Relaxed structures from a DFT study of a free-standing (100) film of 3 cation layers cut from tetragonal (P42/nmc) Hf0.5Zr0.5O2; indexed on a 3.6 × 3.6 × 5.2 Å cell, Hf and Zr in alternate planes, bare

They can include metastable forms, forms that only their symmetry keeps from distorting, and reference structures, such as a clean host or a free molecule. Many lattices were held, and may come from another functional. Learned potentials proposed many of the starting structures, and made any amorphous part.

A film (3 Hf, 12 O and 3 Zr atoms), relaxed in r2SCAN+rVV10:
18
Lattice="5.1805 0 0 0 7.1601 0 0 0 19.2" pbc="T T F"
O 1.94 1.691 6.983
O 4.321 6.028 7.427
O 1.818 5.239 7.825
Hf 2.854 0.105 7.939
Zr 2.566 3.257 7.957
O 4.027 1.83 8.307
Zr 0.186 5.491 9.051
O 1.306 0.23 9.356
O 1.303 3.112 9.537
O 3.857 4.073 9.641
O 3.896 6.966 9.849
Hf 5.027 1.657 10.137
O 1.178 5.335 10.9
Hf 2.632 3.899 11.195
Zr 2.355 7.055 11.318
O 3.413 1.976 11.36
O 0.888 1.152 11.78
O 3.276 5.434 12.217

A film (3 Hf, 12 O and 3 Zr atoms), relaxed in r2SCAN+rVV10:
18
Lattice="5.1805 0 0 0 7.1601 0 0 0 19.2" pbc="T T F"
O 3.265 5.455 6.98
O 0.907 1.157 7.422
O 3.409 1.926 7.844
Zr 2.614 3.897 7.942
Hf 2.356 7.061 7.931
O 1.17 5.349 8.289
Hf 5.023 1.62 9.056
O 3.91 6.942 9.345
O 3.818 4.077 9.549
O 1.265 3.109 9.654
O 1.321 0.209 9.839
Zr 0.179 5.458 10.143
O 4.015 1.844 10.874
Hf 2.544 3.253 11.179
Zr 2.852 0.111 11.312
O 1.811 5.185 11.381
O 4.342 6.037 11.776
O 1.932 1.71 12.22
